Relaxed point defects in Mg3Ta2O8 (C2/c)

Each is one defect in a periodic cell, named by the atoms that it adds and removes. Nearby atoms may have rearranged, and its site needn't be the most stable one. Unless it was free, the lattice is the bulk crystal's, which may come from another functional.

O in place of one Mg atom (Mg23O65Ta16, charge -1, atomic moments summing to 0.9 μB), loosely relaxed in r2SCAN:
104
Lattice="-4.7634 0 -8.6043 8.8938 -8.4046 0.0708 -8.8938 -8.4046 -0.0708" pbc="T T T"
Mg -6.18 -12.347 -8.512
Mg -1.752 -7.896 -8.284
O -9.003 -7.284 -8.015
Mg -6.731 -3.337 -7.982
O -4.564 -11.415 -7.875
O 0.058 -7.258 -7.86
O -4.983 -15.972 -7.712
O -9.42 -11.826 -7.74
O -0.186 -11.709 -7.667
O -4.803 -7.479 -7.724
O -4.819 -3.003 -7.747
Ta -9.012 -5.447 -7.592
Ta -4.537 -9.567 -7.471
Ta -0.091 -5.4 -7.455
Ta -4.527 -1.226 -7.527
O -2.191 -13.697 -7.353
O -6.642 -9.543 -7.354
O -11.538 -9.413 -7.423
O -7.1 -13.537 -7.267
O 2.113 -9.67 -7.346
O -2.661 -9.345 -7.267
O -2.115 -5.874 -7.276
O -7.155 -5.18 -7.29
Mg -1.293 -10.555 -6.48
Mg -5.778 -6.311 -6.485
Mg 3.094 -6.342 -6.372
Mg -1.38 -2.195 -6.423
O -8.898 -9.419 -5.651
O -4.424 -13.594 -5.595
O -4.444 -5.226 -5.571
O -0.432 -13.839 -5.548
O -4.874 -9.562 -5.536
O 3.966 -9.506 -5.514
O -0.036 -9.371 -5.526
O -0.424 -5.323 -5.493
Ta -2.533 -13.781 -5.377
Ta -7.024 -9.588 -5.397
Ta 1.852 -9.56 -5.374
Ta -2.558 -5.436 -5.445
O -2.169 -11.757 -5.201
O 2.154 -7.555 -5.161
O -6.676 -7.538 -5.234
O -2.337 -3.401 -5.217
O -2.501 -15.653 -5.052
O 1.939 -11.456 -5.109
O -6.935 -11.445 -5.027
O -2.561 -7.246 -4.835
Mg -9.821 -8.178 -4.411
Mg -5.36 -3.939 -4.424
Mg 0.675 -12.814 -4.307
Mg -5.366 -12.388 -4.338
Mg -0.96 -8.175 -4.264
Mg -3.8 -8.665 -4.166
Mg 5.144 -8.64 -4.249
Mg 0.711 -4.444 -4.209
O -2.184 -1.187 -3.681
O 2.293 -5.391 -3.55
O -6.639 -5.311 -3.64
O -2.182 -9.571 -3.545
O -2.431 -13.471 -3.407
O 1.949 -9.285 -3.385
O -6.994 -9.219 -3.434
O -2.483 -5.027 -3.368
Ta -6.637 -7.169 -3.251
Ta -2.118 -11.421 -3.172
Ta 2.328 -7.25 -3.157
Ta -2.172 -3.048 -3.198
O -4.21 -11.46 -3.098
O -8.737 -7.185 -3.119
O -0.292 -3.214 -3.067
O -4.339 -2.964 -3.077
O -0.216 -11.618 -3.023
O -4.768 -7.43 -2.971
O 4.211 -7.43 -3.022
O 0.174 -7.185 -3.027
Mg -3.372 -14.669 -2.184
Mg -3.378 -6.258 -2.158
Mg 1.052 -10.431 -2.086
Mg 0.992 -2.084 -2.121
O 2.434 -3.128 -1.457
O -2.045 -7.496 -1.359
O 6.839 -7.468 -1.317
O 1.978 -7.4 -1.254
O -6.974 -7.189 -1.277
O -2.541 -2.876 -1.261
O 2.356 -11.597 -1.187
O -2.442 -11.403 -1.247
Ta -0.193 -15.613 -1.077
Ta -4.696 -11.477 -1.148
Ta 4.24 -11.347 -1.071
Ta -0.153 -7.245 -1.092
O 0.504 -5.21 -1.011
O 0.057 -9.231 -0.89
O 4.648 -5.073 -0.861
O -4.334 -5.016 -0.946
O 0.137 -0.839 -0.898
O -4.554 -9.61 -0.759
O -0.193 -13.751 -0.674
O -0.804 -5.262 -0.69
O 4.194 -9.517 -0.619
Mg -2.961 -8.722 -0.144
Mg 5.883 -8.668 -0.092
Mg -5.819 -8.253 -0.098
Mg 1.407 -12.846 -0.035

O in place of one Mg atom (Mg23O65Ta16, charge -3, atomic moments summing to 0.9 μB), loosely relaxed in r2SCAN:
104
Lattice="-4.7634 0 -8.6043 8.8938 -8.4046 0.0708 -8.8938 -8.4046 -0.0708" pbc="T T T"
Mg -7.599 -8.779 -8.622
Mg -6.199 -12.19 -8.403
O -4.697 -5.654 -8.445
Mg -1.735 -7.875 -8.303
O -8.889 -7.246 -7.98
O 0.083 -7.227 -7.908
O -4.737 -2.881 -7.896
O -4.447 -11.53 -7.801
O -5.404 -7.867 -7.755
O -4.872 -15.847 -7.739
O -9.436 -11.813 -7.721
O -0.487 -11.738 -7.645
Ta -8.955 -5.383 -7.579
Ta -4.526 -9.66 -7.536
Ta -4.534 -1.123 -7.537
O -2.226 -13.857 -7.371
O -11.526 -9.306 -7.432
Ta -0.086 -5.378 -7.444
O -7.093 -13.508 -7.261
O -6.694 -10.051 -7.344
O 2.192 -9.419 -7.289
O -2.081 -5.902 -7.266
O -7.131 -5.064 -7.327
O -2.685 -9.255 -7.225
Mg -5.714 -6.279 -6.661
Mg -1.375 -2.119 -6.453
Mg -1.365 -10.492 -6.403
Mg 3.084 -6.332 -6.384
O -8.866 -9.371 -5.657
O -0.432 -13.8 -5.553
O -4.461 -13.603 -5.552
O -4.436 -5.223 -5.599
O -4.898 -9.55 -5.548
O 4.02 -9.505 -5.503
O -0.021 -9.354 -5.487
O -0.414 -5.262 -5.483
Ta -2.564 -13.78 -5.431
Ta -6.976 -9.621 -5.404
Ta 1.879 -9.528 -5.38
Ta -2.553 -5.412 -5.45
O -6.648 -7.528 -5.273
O -2.324 -3.343 -5.253
O -2.238 -11.796 -5.233
O 2.209 -7.515 -5.112
O -2.51 -15.636 -5.011
O 1.959 -11.399 -5.028
O -6.988 -11.433 -4.857
O -2.515 -7.215 -4.819
Mg -9.811 -8.148 -4.418
Mg -5.34 -3.931 -4.424
Mg 0.692 -12.786 -4.329
Mg -5.402 -12.412 -4.288
Mg -3.814 -8.607 -4.213
Mg 5.107 -8.573 -4.206
Mg -0.987 -8.228 -4.153
Mg 0.641 -4.458 -4.075
O -2.26 -9.647 -3.689
O -6.635 -5.286 -3.67
O -2.209 -1.14 -3.679
O 2.263 -5.368 -3.481
O -2.584 -4.963 -3.456
O -2.441 -13.47 -3.412
O 2.023 -9.255 -3.365
O -6.942 -9.181 -3.425
Ta -6.579 -7.145 -3.295
Ta -2.146 -11.465 -3.178
Ta -2.224 -3 -3.229
O -0.235 -11.587 -3.078
O -4.249 -11.476 -3.063
Ta 2.275 -7.231 -3.095
O -8.711 -7.146 -3.147
O -4.334 -2.935 -3.065
O -4.715 -7.352 -2.982
O 0.209 -7.219 -3.035
O -0.336 -3.139 -3.006
O 4.186 -7.403 -2.921
Mg 1.115 -10.471 -2.155
Mg -7.888 -10.407 -2.199
Mg -3.372 -14.633 -2.148
Mg -3.153 -6.257 -2.092
O -2.035 -7.813 -1.497
O -1.193 -5.455 -1.515
O 2.407 -3.07 -1.395
O 2.387 -11.66 -1.261
O -2.441 -11.397 -1.265
O 6.855 -7.438 -1.32
O -6.94 -7.12 -1.31
O 1.881 -7.287 -1.173
O -2.528 -2.875 -1.248
Ta -0.175 -15.536 -1.116
Ta -4.713 -11.431 -1.12
Ta -0.244 -7.142 -1.052
Ta 4.262 -11.362 -1.017
O 0.215 -9.331 -0.875
O -4.259 -5.013 -0.939
O 0.133 -0.748 -0.927
O 4.636 -5.028 -0.843
O -0.233 -13.672 -0.74
O -4.517 -9.584 -0.677
O 4.192 -9.515 -0.594
Mg 1.45 -12.915 -0.087
Mg 5.903 -8.681 -0.124
Mg -5.757 -8.14 -0.078
Mg -1.245 -4.063 -0.108

O in place of one Ta atom (Mg24O65Ta15, charge +1), loosely relaxed in r2SCAN:
104
Lattice="-4.7634 0 -8.6043 8.8938 -8.4046 0.0708 -8.8938 -8.4046 -0.0708" pbc="T T T"
Mg -10.61 -8.119 -8.626
Mg -1.738 -8.135 -8.55
Mg -6.186 -3.92 -8.511
O -4.585 -11.447 -7.939
O -9.012 -7.251 -7.866
O -0.124 -7.218 -7.911
O -4.527 -3.065 -7.9
O -4.905 -15.912 -7.766
O -9.302 -11.745 -7.759
O -4.865 -7.572 -7.727
O -0.506 -11.77 -7.633
Ta -4.54 -9.55 -7.584
Ta -4.504 -1.216 -7.582
Ta -8.995 -5.389 -7.481
O -7.078 -13.556 -7.43
O -6.658 -9.607 -7.366
O 2.179 -9.636 -7.45
O -11.544 -9.365 -7.418
Ta -0.067 -5.363 -7.447
O -2.276 -13.883 -7.313
O -2.671 -9.385 -7.328
O -2.233 -5.325 -7.335
O -7.134 -5.108 -7.25
Mg -5.781 -14.679 -6.476
Mg -5.808 -6.36 -6.505
Mg -1.365 -2.189 -6.45
Mg -1.411 -10.571 -6.371
O -4.478 -13.554 -5.571
O -4.824 -9.725 -5.572
O -8.955 -9.454 -5.575
O -0.059 -9.357 -5.597
O 3.964 -9.423 -5.617
Ta 1.832 -9.246 -5.589
O -0.537 -13.786 -5.474
O -0.434 -5.433 -5.524
O -4.553 -5.167 -5.541
Ta -2.604 -13.841 -5.372
Ta -7.078 -9.686 -5.42
O 1.994 -7.445 -5.365
Ta -2.665 -5.34 -5.439
O -6.619 -7.636 -5.265
O -2.546 -11.729 -5.205
O -2.297 -3.355 -5.197
O -2.586 -7.211 -5.126
Mg -4.831 -11.691 -4.982
O -6.836 -11.492 -5.015
O -2.724 -15.659 -4.795
O 2.039 -11.012 -4.492
Mg -0.921 -7.984 -4.462
Mg -3.785 -8.56 -4.354
Mg -9.971 -8.259 -4.351
Mg -5.549 -4.062 -4.216
Mg 4.917 -8.741 -4.081
Mg 0.54 -5.06 -3.855
O -2.154 -9.459 -3.68
O 2.187 -9.78 -3.616
O -6.875 -5.393 -3.641
Mg -0.003 -13.525 -3.532
O -2.313 -1.217 -3.539
O -2.225 -13.424 -3.385
O -7.003 -9.253 -3.444
O -2.488 -5.092 -3.416
Ta -6.61 -7.247 -3.304
Ta -2.187 -11.282 -3.208
O -8.819 -7.162 -3.189
O 2.603 -5.548 -3.194
Ta -2.162 -3.092 -3.189
O -4.261 -11.409 -3.094
O -4.734 -7.362 -3.085
O 0.01 -6.929 -3.083
O -0.332 -11.614 -3.028
O -0.278 -3.376 -3.022
O -4.306 -3.124 -3.044
O 4.007 -7.26 -2.786
O 2.669 -6.818 -2.838
Mg -3.326 -14.501 -2.193
Mg 1.051 -10.563 -2.179
Mg 1.023 -2.136 -2.19
Mg -3.387 -6.264 -2.129
O 2.373 -11.691 -1.27
O -2.51 -11.283 -1.277
O -2.098 -7.478 -1.261
O 6.804 -7.405 -1.317
O -6.998 -7.249 -1.346
O 2.346 -3.271 -1.29
Ta -4.682 -11.41 -1.158
Ta -0.213 -7.183 -1.211
O -2.525 -3.032 -1.243
Ta -0.206 -15.638 -1.1
Ta 4.245 -11.441 -1.03
O 0.28 -9.192 -1.001
O 1.912 -6.867 -1
O 0.112 -0.864 -0.96
O -0.145 -13.722 -0.915
O -4.311 -5.076 -0.873
O 4.627 -4.988 -0.87
O 4.237 -9.552 -0.752
O -4.653 -9.544 -0.764
O -0.297 -5.351 -0.697
Mg 1.444 -4.62 -0.167
Mg -1.413 -12.333 -0.058
Mg 5.84 -8.624 -0.13
Mg 1.434 -12.884 -0.037
Mg -3.039 -8.686 -0.049

O in place of one Ta atom (Mg24O65Ta15, charge -1, atomic moments summing to 1.7 μB), loosely relaxed in r2SCAN:
104
Lattice="-4.7634 0 -8.6043 8.8938 -8.4046 0.0708 -8.8938 -8.4046 -0.0708" pbc="T T T"
Mg -6.195 -12.301 -8.551
Mg -10.617 -8.164 -8.618
Mg -1.81 -8.04 -8.578
Mg -6.251 -3.805 -8.398
O -4.593 -11.423 -7.87
O -9.039 -7.249 -7.875
O -0.157 -7.193 -7.907
O -4.485 -3.095 -7.893
O -4.891 -15.988 -7.742
O -9.267 -11.735 -7.745
O -0.555 -11.731 -7.676
Ta -4.597 -9.492 -7.579
O -5.096 -7.608 -7.65
Ta -9.065 -5.376 -7.57
Ta -4.513 -1.249 -7.563
O -7.094 -13.555 -7.363
O 2.203 -9.776 -7.445
O -11.538 -9.39 -7.394
Ta -0.083 -5.346 -7.414
O -2.269 -13.857 -7.329
O -6.723 -9.72 -7.333
O -2.722 -9.303 -7.325
O -2.198 -5.263 -7.278
O -7.217 -5.077 -7.207
Mg -5.774 -14.734 -6.504
Mg -1.474 -10.527 -6.415
Mg -5.901 -6.338 -6.446
Mg -1.365 -2.209 -6.438
O -4.454 -13.587 -5.627
O 3.974 -9.542 -5.574
O -0.096 -9.383 -5.623
O -4.508 -5.198 -5.599
O -0.547 -13.7 -5.514
O -4.86 -9.721 -5.533
O -8.942 -9.509 -5.537
Ta 1.809 -9.403 -5.508
O 1.994 -7.571 -5.5
O -0.425 -5.4 -5.484
Ta -7.061 -9.739 -5.375
Ta -2.627 -5.357 -5.394
Ta -2.588 -13.871 -5.346
O -2.545 -11.712 -5.217
O -6.713 -7.656 -5.236
O -2.304 -3.345 -5.159
O -2.552 -7.223 -5.052
Mg -4.807 -11.718 -4.99
O -6.833 -11.556 -4.953
O 1.897 -11.421 -4.98
O -2.612 -15.715 -4.919
Mg -0.892 -8.041 -4.379
Mg -5.413 -3.947 -4.362
Mg 0.644 -12.826 -4.259
Mg -3.772 -8.602 -4.308
Mg -9.898 -8.264 -4.341
Mg 4.995 -8.768 -4.132
Mg 0.646 -5.034 -3.875
O -2.149 -9.511 -3.651
O -6.677 -5.392 -3.703
O 2.018 -9.626 -3.563
O -2.249 -1.204 -3.514
O -2.436 -13.421 -3.407
O -6.948 -9.297 -3.406
O -2.557 -5.053 -3.381
Ta -6.629 -7.251 -3.279
O 2.703 -5.555 -3.318
Ta -2.183 -11.348 -3.206
O 2.829 -6.869 -3.153
Ta -2.131 -3.082 -3.157
O -0.308 -11.618 -3.055
O -4.281 -11.355 -3.087
O -4.745 -7.421 -3.062
O -8.761 -7.244 -3.129
O 0.003 -6.863 -3.078
O -4.323 -3 -3.067
O 4.173 -7.262 -2.974
O -0.257 -3.384 -3.004
Mg -3.337 -14.537 -2.114
Mg 1.019 -10.49 -2.147
Mg -3.386 -6.301 -2.118
Mg 1.044 -2.154 -2.144
O 2.333 -11.658 -1.262
O -2.498 -11.364 -1.281
O -2.109 -7.492 -1.267
O 6.806 -7.427 -1.252
O -6.971 -7.217 -1.311
O 2.348 -3.329 -1.263
Ta -4.686 -11.423 -1.157
Ta -0.164 -7.078 -1.182
O -2.563 -3.013 -1.235
Ta -0.193 -15.619 -1.095
Ta 4.205 -11.376 -1.063
O 0.216 -9.186 -0.953
O -4.341 -5.049 -0.922
O 0.141 -0.877 -0.941
O 1.704 -6.797 -0.774
O 4.604 -4.995 -0.843
O -0.185 -13.754 -0.707
O -4.63 -9.565 -0.734
O 4.21 -9.503 -0.73
O -0.446 -5.273 -0.656
Mg 1.41 -4.74 -0.155
Mg 1.399 -12.837 0.01
Mg -3.005 -8.665 -0.026
Mg 5.837 -8.631 -0.015

O in place of one Ta atom (Mg24O65Ta15, charge -3), loosely relaxed in r2SCAN:
104
Lattice="-4.7634 0 -8.6043 8.8938 -8.4046 0.0708 -8.8938 -8.4046 -0.0708" pbc="T T T"
Mg -10.662 -8.213 -8.599
Mg -6.173 -12.35 -8.548
Mg -6.255 -3.674 -8.28
Mg 1.143 -8.467 -8.098
O -4.582 -11.383 -7.983
O -9.091 -7.272 -7.893
O -0.311 -7.116 -7.883
O -4.374 -3.135 -7.841
O -4.822 -15.998 -7.714
O -9.252 -11.709 -7.721
O -0.504 -11.743 -7.684
O -5.098 -7.574 -7.667
Ta -4.583 -9.486 -7.584
Ta -9.069 -5.398 -7.61
O 2.321 -10.019 -7.493
Ta -4.548 -1.284 -7.522
O -2.269 -13.792 -7.359
O -6.728 -9.707 -7.358
O -2.697 -9.305 -7.414
Ta -0.073 -5.317 -7.373
O -7.072 -13.574 -7.315
O -11.537 -9.408 -7.337
O -7.219 -5.148 -7.307
O -2.203 -5.198 -7.244
Mg -1.471 -10.539 -6.485
Mg -5.9 -6.326 -6.455
Mg -1.353 -2.195 -6.401
Mg 3.086 -6.459 -6.322
O 1.761 -7.835 -6.134
O -4.433 -13.6 -5.705
O -4.877 -9.558 -5.584
O -0.106 -9.572 -5.553
O -8.908 -9.453 -5.563
O -0.509 -13.775 -5.538
O 3.963 -9.47 -5.504
O -0.42 -5.364 -5.451
O -4.5 -5.256 -5.542
Ta -2.574 -13.829 -5.382
Ta -7.008 -9.665 -5.398
Ta 1.829 -9.607 -5.353
Ta -2.61 -5.382 -5.376
O -2.362 -11.75 -5.208
O 1.993 -11.563 -5.182
O -6.78 -7.57 -5.217
O -2.485 -7.249 -5.051
O -2.304 -3.344 -5.145
O -2.586 -15.682 -4.951
O -6.929 -11.469 -4.928
Mg -5.263 -12.311 -4.488
Mg 0.68 -12.769 -4.367
Mg -9.87 -8.215 -4.39
Mg -0.853 -8.155 -4.36
Mg -3.766 -8.585 -4.298
Mg -5.403 -3.974 -4.33
Mg 5.027 -8.69 -4.087
O 3.037 -6.822 -3.844
Mg 0.581 -5.112 -3.775
O -2.192 -9.526 -3.594
O 2.601 -5.437 -3.583
O -6.718 -5.345 -3.613
O 1.856 -9.344 -3.527
O -2.204 -1.17 -3.518
O -2.521 -13.447 -3.4
O -6.903 -9.259 -3.401
O -2.557 -5.041 -3.378
Ta -2.158 -11.379 -3.226
Ta -6.642 -7.212 -3.24
Ta -2.125 -3.051 -3.164
O -0.275 -11.616 -3.072
O -4.286 -11.38 -3.077
O -4.746 -7.376 -3.086
O -8.785 -7.284 -3.074
O -0.093 -6.891 -3.061
O -4.318 -2.935 -3.073
O -0.253 -3.371 -3.001
O 4.087 -7.306 -2.911
Mg -7.824 -10.542 -2.244
Mg 1.024 -10.405 -2.162
Mg -3.4 -14.617 -2.085
Mg -3.394 -6.269 -2.113
O 2.382 -11.535 -1.267
O -2.476 -11.399 -1.287
O -6.951 -7.206 -1.293
O 2.378 -3.32 -1.285
O -2.55 -3.091 -1.256
O -2.144 -7.445 -1.227
Ta -4.652 -11.432 -1.136
O 6.78 -7.413 -1.072
Ta -0.186 -7.036 -1.15
Ta -0.22 -15.644 -1.044
Ta 4.275 -11.305 -1.038
O 0.177 -9.135 -0.959
O -4.403 -5.04 -0.952
O 0.207 -0.894 -0.91
O 1.69 -6.741 -0.801
O 4.642 -4.981 -0.812
O -0.156 -13.765 -0.725
O -4.622 -9.565 -0.746
O -0.46 -5.215 -0.651
O 4.369 -9.468 -0.612
Mg 1.418 -4.72 -0.152
Mg 1.428 -12.803 -0.071
Mg 2.966 -8.037 -0.149
Mg -3.024 -8.649 -0.023

O in place of one Ta atom (Mg24O65Ta15, charge -5), loosely relaxed in r2SCAN:
104
Lattice="-4.7634 0 -8.6043 8.8938 -8.4046 0.0708 -8.8938 -8.4046 -0.0708" pbc="T T T"
Mg -3.516 -12.808 -8.211
O -4.802 -11.263 -8.198
O -9.005 -7.463 -7.951
O -0.3 -7.199 -7.884
O -9.279 -11.715 -7.819
O -4.676 -3.051 -7.78
O -5.013 -7.564 -7.696
Mg -6.736 -3.369 -7.675
O -4.858 -15.936 -7.635
Ta -4.591 -9.464 -7.598
O -0.245 -11.956 -7.526
Ta -9.047 -5.628 -7.485
Ta -0.112 -5.378 -7.479
O -7.128 -13.61 -7.365
O 2.166 -9.646 -7.413
O -11.546 -9.469 -7.416
Ta -4.565 -1.196 -7.45
O -2.167 -13.965 -7.341
O -6.784 -9.568 -7.345
O -2.258 -5.13 -7.255
O -2.796 -9.379 -7.162
O -7.204 -5.301 -7.223
Mg -1.241 -10.446 -6.639
Mg -5.794 -6.331 -6.471
Mg -1.367 -2.235 -6.411
O -4.272 -13.122 -6.265
Mg 3.174 -6.244 -6.116
O -4.955 -9.79 -5.555
O -0.539 -13.917 -5.468
O 1.947 -11.557 -5.478
O 4.007 -9.584 -5.451
O -9.055 -9.39 -5.502
O 1.964 -7.611 -5.457
O -0.439 -5.352 -5.523
O -4.482 -5.162 -5.549
Ta -7.165 -9.608 -5.424
O -0.081 -9.44 -5.416
Ta -2.587 -5.307 -5.358
Ta -2.674 -13.83 -5.345
O -2.156 -11.724 -5.264
Ta 1.831 -9.434 -5.334
O -6.693 -7.579 -5.244
O -2.278 -3.319 -5.056
O -7.12 -11.441 -5.04
O -2.558 -7.184 -5
O -2.631 -15.636 -4.939
Mg -5.17 -11.846 -4.921
Mg 0.645 -12.707 -4.491
Mg -3.836 -8.624 -4.376
Mg -5.465 -3.838 -4.435
Mg -0.948 -8.064 -4.281
Mg -10.088 -8.246 -4.22
O 4.098 -6.141 -4.16
O 2.914 -5.185 -4.244
Mg 0.845 -5.049 -4.026
O -6.738 -5.291 -3.702
O -2.256 -9.503 -3.624
O 2.218 -9.717 -3.459
Mg 4.381 -9.286 -3.453
O -2.464 -13.389 -3.4
O -6.946 -9.25 -3.439
O -2.314 -1.258 -3.35
Ta -2.123 -11.366 -3.3
Ta -6.679 -7.161 -3.277
O -2.595 -5.029 -3.319
O -4.295 -11.403 -3.177
O -0.232 -11.565 -3.09
O -4.774 -7.385 -3.119
O -8.763 -7.296 -3.081
O 0.04 -6.786 -3.137
O -0.22 -3.367 -2.964
Ta -2.079 -3.103 -3.007
O -4.422 -2.948 -2.948
Mg 5.205 -6.338 -2.351
Mg -7.847 -10.485 -2.215
Mg -3.367 -6.361 -2.12
Mg 1.12 -10.562 -2.043
O 4.416 -8.063 -1.96
O -2.037 -7.577 -1.38
Ta -4.691 -11.486 -1.252
O -2.513 -11.345 -1.345
O -6.917 -7.226 -1.325
O 2.313 -3.322 -1.284
O 6.872 -7.292 -1.206
Ta -0.091 -6.983 -1.22
O -2.574 -3.063 -1.112
Ta -0.184 -15.604 -1.008
O 2.322 -11.787 -1.01
O 0.514 -9.045 -0.978
Ta 4.205 -11.598 -0.904
O -4.666 -9.61 -0.902
O 1.758 -6.579 -0.865
O -4.359 -5.186 -0.88
O 4.631 -5.038 -0.914
O 0.178 -0.852 -0.871
O -0.101 -13.743 -0.684
O -0.499 -5.27 -0.66
Mg 3.041 -8.011 -0.537
Mg 5.671 -8.574 -0.266
Mg -2.994 -8.796 -0.233
Mg -1.501 -12.448 -0.101
O 4.099 -9.845 -0.142
Mg -5.872 -8.272 -0.064
Mg 1.258 -4.598 -0.093

O in place of one Ta atom (Mg24O65Ta15, charge -2, atomic moments summing to 0.9 μB), loosely relaxed in r2SCAN:
104
Lattice="-4.7634 0 -8.6043 8.8938 -8.4046 0.0708 -8.8938 -8.4046 -0.0708" pbc="T T T"
Mg -6.157 -12.329 -8.585
Mg -10.662 -8.214 -8.594
Mg -6.281 -3.672 -8.263
Mg 1.121 -8.487 -8.144
O -4.586 -11.427 -7.871
O -9.085 -7.278 -7.884
O -0.28 -7.1 -7.872
O -9.275 -11.698 -7.761
O -4.398 -3.126 -7.846
O -4.797 -15.997 -7.734
O -0.603 -11.758 -7.685
Ta -4.622 -9.48 -7.614
O -5.097 -7.592 -7.645
Ta -9.101 -5.399 -7.608
O 2.305 -9.994 -7.491
Ta -4.552 -1.279 -7.526
O -7.079 -13.533 -7.369
Ta -0.077 -5.28 -7.394
O -2.313 -13.859 -7.329
O -6.731 -9.712 -7.335
O -11.545 -9.408 -7.334
O -2.747 -9.292 -7.349
O -2.204 -5.208 -7.252
O -7.257 -5.128 -7.265
Mg 3.1 -6.388 -6.464
Mg -5.925 -6.335 -6.451
Mg -1.529 -10.552 -6.445
Mg -1.384 -2.226 -6.42
O 1.844 -7.771 -6.048
O -0.107 -9.517 -5.677
O -4.486 -13.64 -5.593
O -4.492 -5.263 -5.57
O -0.568 -13.712 -5.534
O -4.863 -9.711 -5.539
O -8.928 -9.54 -5.535
O 3.946 -9.503 -5.508
O -0.399 -5.305 -5.472
Ta -7.045 -9.741 -5.368
Ta 1.803 -9.577 -5.361
Ta -2.608 -5.37 -5.375
Ta -2.605 -13.895 -5.35
O -2.581 -11.74 -5.224
O -6.749 -7.656 -5.237
O 1.986 -11.53 -5.113
O -2.323 -3.342 -5.126
Mg -4.789 -11.725 -5.015
O -2.437 -7.231 -5.048
O -2.594 -15.736 -4.914
O -6.826 -11.567 -4.934
Mg 0.696 -12.8 -4.364
Mg -9.867 -8.272 -4.362
Mg -0.762 -8.108 -4.375
Mg -3.713 -8.592 -4.349
Mg -5.387 -3.974 -4.346
Mg 5.046 -8.798 -4.108
Mg 0.678 -4.948 -3.879
O -2.118 -9.536 -3.666
O -6.686 -5.401 -3.682
O 1.717 -9.246 -3.543
O -2.198 -1.197 -3.48
O -2.45 -13.45 -3.396
O -6.935 -9.307 -3.405
O 2.896 -6.873 -3.399
O -2.603 -5.04 -3.367
Ta -6.618 -7.256 -3.268
O 2.731 -5.555 -3.327
Ta -2.156 -11.377 -3.218
O -0.278 -11.633 -3.103
O -4.269 -11.361 -3.103
O -4.727 -7.426 -3.113
O -8.773 -7.287 -3.099
O -0.025 -6.767 -3.079
Ta -2.132 -3.081 -3.136
O -4.343 -2.901 -3.069
O 4.163 -7.301 -2.953
O -0.256 -3.369 -2.983
Mg 1.014 -10.411 -2.204
Mg -3.326 -14.583 -2.067
Mg -3.416 -6.294 -2.107
Mg 1.052 -2.147 -2.132
O 2.347 -11.542 -1.287
O -2.467 -11.363 -1.299
O -2.129 -7.473 -1.258
O -6.936 -7.229 -1.321
O 2.354 -3.353 -1.294
Ta -4.686 -11.426 -1.188
Ta -0.188 -7.01 -1.188
O -2.587 -3.09 -1.232
Ta -0.194 -15.645 -1.071
O 6.799 -7.419 -1.076
Ta 4.236 -11.298 -1.033
O 0.161 -9.17 -0.958
O -4.425 -5.052 -0.943
O 0.191 -0.891 -0.912
O -4.639 -9.566 -0.767
O 1.683 -6.77 -0.785
O 4.638 -4.97 -0.844
O -0.144 -13.765 -0.723
O 4.311 -9.463 -0.593
O -0.476 -5.233 -0.614
Mg 1.395 -4.719 -0.128
Mg 1.439 -12.803 -0.048
Mg -3.027 -8.666 -0.034
Mg 2.938 -8.024 0.004
